Relaxed structures from a DFT study of RuSi (Pm-3m)

They can include metastable forms and reference structures, such as a clean host or a free molecule. Learned potentials proposed many of the starting structures, and made any amorphous part.

A crystal (RuSi), relaxed in rev-vdW-DF2:
2
Lattice="2.9308 0 0 0 2.9308 0 0 0 2.9308" pbc="T T T"
Ru 0 0 0
Si 1.465 1.465 1.465

A crystal (RuSi), relaxed in r2SCAN+rVV10:
2
Lattice="2.9084 0 0 0 2.9084 0 0 0 2.9084" pbc="T T T"
Ru 0 0 0
Si 1.454 1.454 1.454

A crystal (RuSi), relaxed in optB88-vdW:
2
Lattice="2.945 0 0 0 2.945 0 0 0 2.945" pbc="T T T"
Ru 0 0 0
Si 1.472 1.472 1.472

A crystal (RuSi), relaxed in RPBE:
2
Lattice="2.9494 0 0 0 2.9494 0 0 0 2.9494" pbc="T T T"
Ru 0 0 0
Si 1.475 1.475 1.475
